Relaxed structures: Fm-3m NaBr(110) on P63/m Ba4Ta2O9(10-10)

4 cells of NaBr(110) on 1 of Ba4Ta2O9(10-10), with [001] along [1-210]; the film is strained by +3.0% and −1.5% in the plane and +0.1% along its normal. The learned potential PET-MAD placed the film on the substrate, for up to three pairs of terminations. DFT then relaxed up to 6 Å on each side of the interface, with the rest of the substrate held and the rest of the film rigid, and the same atoms of each slab alone.

The interface (32 Ba, 36 Br, 36 Na, 72 O and 16 Ta atoms), relaxed in r2SCAN+rVV10:
192
Lattice="6.0694 0 0 0 16.4172 0 0 0 56" pbc="T T F"
O 5.56 9.933 7.393
Ba 3.077 10.426 7.397
Ba 3.089 14.191 7.396
O 5.569 14.692 7.399
O 1.23 12.307 8.021
O 4.557 12.311 8.463
Ta 0.007 10.805 8.941
Ta 0.015 13.809 8.944
O 1.645 9.925 9.399
O 1.654 14.685 9.404
O 4.831 10.023 10.153
O 4.841 14.597 10.156
O 0.296 12.307 10.514
Ba 3.052 8.214 10.802
Ba 3.039 12.316 10.782
Ba 3.061 16.407 10.794
Ba 3.114 4.103 11.144
O 5.847 4.1 11.131
O 1.495 1.842 11.503
O 1.492 6.356 11.501
O 4.533 1.688 12.001
O 4.531 6.513 12.002
Ta 0.064 2.595 12.465
Ta 0.062 5.605 12.467
Ba 6.059 10.38 12.477
Ba 6.061 14.256 12.479
O 2.642 9.966 12.608
O 2.644 14.663 12.608
O 1.482 4.101 13.153
O 4.198 12.313 13.251
O 4.834 4.1 13.502
O 1.576 12.313 13.755
O 0.415 1.774 14.152
O 0.415 6.435 14.152
Ba 3.035 2.171 14.262
Ba 3.035 6.038 14.262
Ta 3.035 10.827 14.262
Ta 3.035 13.799 14.262
O 4.665 9.983 14.724
O 4.665 14.643 14.724
O 1.82 9.983 15.443
O 1.82 14.643 15.443
O 3.325 12.313 15.78
Ba 0 0 16.014
Ba 0 4.104 16.014
Ba 0 8.209 16.014
Ba 0 12.313 16.014
O 2.745 4.104 16.249
O 4.249 1.774 16.585
O 4.249 6.435 16.585
O 1.405 1.774 17.305
O 1.405 6.435 17.305
Ta 3.035 2.618 17.766
Ta 3.035 5.59 17.766
Ba 3.035 10.379 17.766
Ba 3.035 14.246 17.766
O 5.654 9.983 17.876
O 5.654 14.643 17.876
O 4.494 4.104 18.274
O 1.169 12.313 18.509
O 1.866 4.104 18.776
O 4.61 12.313 19.011
O 3.45 1.774 19.409
O 3.45 6.435 19.409
Ba 0 2.171 19.518
Ba 0 6.038 19.518
Ta 0 10.827 19.518
Ta 0 13.799 19.518
O 1.63 9.983 19.98
O 1.63 14.643 19.98
O 4.855 9.983 20.7
O 4.855 14.643 20.7
O 0.29 12.313 21.036
Ba 3.035 0 21.271
Ba 3.035 4.104 21.271
Ba 3.035 8.209 21.271
Ba 3.035 12.313 21.271
O 5.779 4.104 21.505
O 1.214 1.774 21.842
O 1.214 6.435 21.842
O 4.439 1.774 22.561
O 4.439 6.435 22.561
Ta 0 2.618 23.023
Ta 0 5.59 23.023
Ba 0 10.379 23.023
Ba 0 14.246 23.023
O 2.619 9.983 23.133
O 2.619 14.643 23.133
O 1.452 4.104 23.575
O 4.257 12.313 23.766
O 4.897 4.104 24.041
O 1.562 12.313 24.142
O 0.39 1.751 24.673
O 0.39 6.458 24.673
Ba 3.051 2.151 24.811
Ba 3.051 6.058 24.811
Ta 2.986 10.816 24.81
Ta 2.986 13.81 24.81
O 4.588 9.9 25.259
O 4.589 14.725 25.259
O 1.572 10.084 25.815
O 1.573 14.542 25.815
O 3.311 12.313 26.148
Ba 6.007 12.313 26.176
Ba 0.033 4.105 26.461
Ba 0.005 8.247 26.473
Ba 0.005 16.379 26.472
O 2.866 4.104 26.737
O 4.417 1.815 27.277
O 4.416 6.393 27.275
O 1.492 1.756 27.634
O 1.491 6.451 27.633
Ta 3.034 2.615 28.296
Ta 3.034 5.594 28.296
O 4.456 4.105 28.894
O 1.778 4.104 29.14
Ba 6.03 2.142 29.724
Ba 6.03 6.066 29.725
O 3.274 1.81 29.988
O 3.274 6.4 29.987
Na 3.075 4.102 31.209
Na 3.142 0.346 31.742
Na 3.142 7.862 31.742
Br 0.099 12.312 31.735
Br 0.129 8.306 31.936
Br 0.129 16.319 31.935
Na 3.133 12.312 32.025
Br 0.056 4.104 32.243
Br 3.145 10.204 33.882
Na 0.108 10.342 33.912
Na 0.108 14.283 33.911
Br 3.145 14.421 33.882
Br 3.129 2.086 33.964
Br 3.129 6.122 33.964
Na 0.101 1.971 34.105
Na 0.101 6.236 34.106
Na 3.137 0.015 36.036
Na 3.139 4.104 36.042
Na 3.138 8.193 36.036
Br 0.11 12.313 36.044
Na 3.145 12.312 36.029
Br 0.103 4.104 36.125
Br 0.103 8.267 36.082
Br 0.103 16.358 36.082
Na 0.105 2.052 38.151
Br 3.14 2.052 38.151
Na 0.105 6.156 38.151
Br 3.14 6.156 38.151
Na 0.105 10.26 38.151
Br 3.14 10.26 38.151
Na 0.105 14.365 38.151
Br 3.14 14.365 38.151
Br 0.105 0 40.236
Na 3.14 0 40.236
Br 0.105 4.104 40.236
Na 3.14 4.104 40.236
Br 0.105 8.208 40.236
Na 3.14 8.208 40.236
Br 0.105 12.312 40.236
Na 3.14 12.312 40.236
Na 0.105 2.052 42.321
Br 3.14 2.052 42.321
Na 0.105 6.156 42.321
Br 3.14 6.156 42.321
Na 0.105 10.26 42.321
Br 3.14 10.26 42.321
Na 0.105 14.365 42.321
Br 3.14 14.365 42.321
Na 3.136 0.001 44.376
Br 0.106 4.103 44.423
Na 3.136 4.105 44.376
Br 0.106 8.207 44.423
Na 3.136 8.21 44.376
Br 0.106 12.311 44.423
Na 3.136 12.314 44.376
Br 0.106 16.416 44.423
Br 3.141 2.054 46.465
Br 3.141 6.158 46.465
Br 3.141 10.262 46.465
Br 3.141 14.367 46.465
Na 0.113 2.054 46.585
Na 0.113 6.159 46.585
Na 0.113 10.263 46.585
Na 0.113 14.367 46.585
Na 3.144 0.001 48.401
Na 3.144 4.106 48.401
Na 3.144 8.21 48.401
Na 3.144 12.314 48.401
Br 0.109 -0.001 48.611
Br 0.109 4.103 48.611
Br 0.109 8.207 48.611
Br 0.109 12.312 48.611

The strained slab of Fm-3m NaBr(110) alone (36 Br and 36 Na atoms), relaxed in r2SCAN+rVV10:
72
Lattice="6.0694 0 0 0 16.4172 0 0 0 30.24" pbc="T T F"
Br 0.101 4.1 6.744
Br 0.112 8.203 6.743
Br 0.11 12.309 6.741
Br 0.116 16.413 6.743
Na 3.157 0.002 6.949
Na 3.148 8.208 6.949
Na 3.147 12.314 6.947
Na 3.123 4.105 6.95
Na 0.108 2.047 8.768
Na 0.106 6.158 8.768
Na 0.111 10.259 8.763
Na 0.113 14.363 8.764
Br 3.141 2.053 8.893
Br 3.14 6.156 8.893
Br 3.143 10.261 8.889
Br 3.144 14.365 8.889
Br 0.108 4.102 10.94
Br 0.108 8.206 10.939
Br 0.11 12.311 10.94
Br 0.108 16.416 10.939
Na 3.144 0 10.983
Na 3.145 4.104 10.985
Na 3.143 8.209 10.983
Na 3.146 12.313 10.982
Na 0.11 2.051 13.038
Br 3.145 2.051 13.038
Na 0.11 6.155 13.038
Br 3.145 6.155 13.038
Na 0.11 10.259 13.038
Br 3.145 10.259 13.038
Na 0.11 14.364 13.038
Br 3.145 14.364 13.038
Br 0.11 -0.001 15.123
Na 3.145 -0.001 15.123
Br 0.11 4.103 15.123
Na 3.145 4.103 15.123
Br 0.11 8.207 15.123
Na 3.145 8.207 15.123
Br 0.11 12.312 15.123
Na 3.145 12.312 15.123
Na 0.11 2.051 17.209
Br 3.145 2.051 17.209
Na 0.11 6.155 17.209
Br 3.145 6.155 17.209
Na 0.11 10.259 17.209
Br 3.145 10.259 17.209
Na 0.11 14.364 17.209
Br 3.145 14.364 17.209
Na 3.14 0 19.264
Br 0.111 4.102 19.311
Na 3.14 4.104 19.264
Br 0.111 8.206 19.311
Na 3.14 8.209 19.264
Br 0.111 12.31 19.311
Na 3.14 12.313 19.264
Br 0.111 16.415 19.311
Br 3.145 2.053 21.352
Br 3.145 6.157 21.352
Br 3.145 10.261 21.352
Br 3.145 14.366 21.352
Na 0.117 2.053 21.473
Na 0.117 6.157 21.473
Na 0.117 10.262 21.473
Na 0.117 14.366 21.473
Na 3.149 0.001 23.289
Na 3.149 4.105 23.289
Na 3.149 8.209 23.289
Na 3.149 12.313 23.289
Br 0.114 4.102 23.499
Br 0.114 8.206 23.499
Br 0.114 12.31 23.499
Br 0.114 16.415 23.499
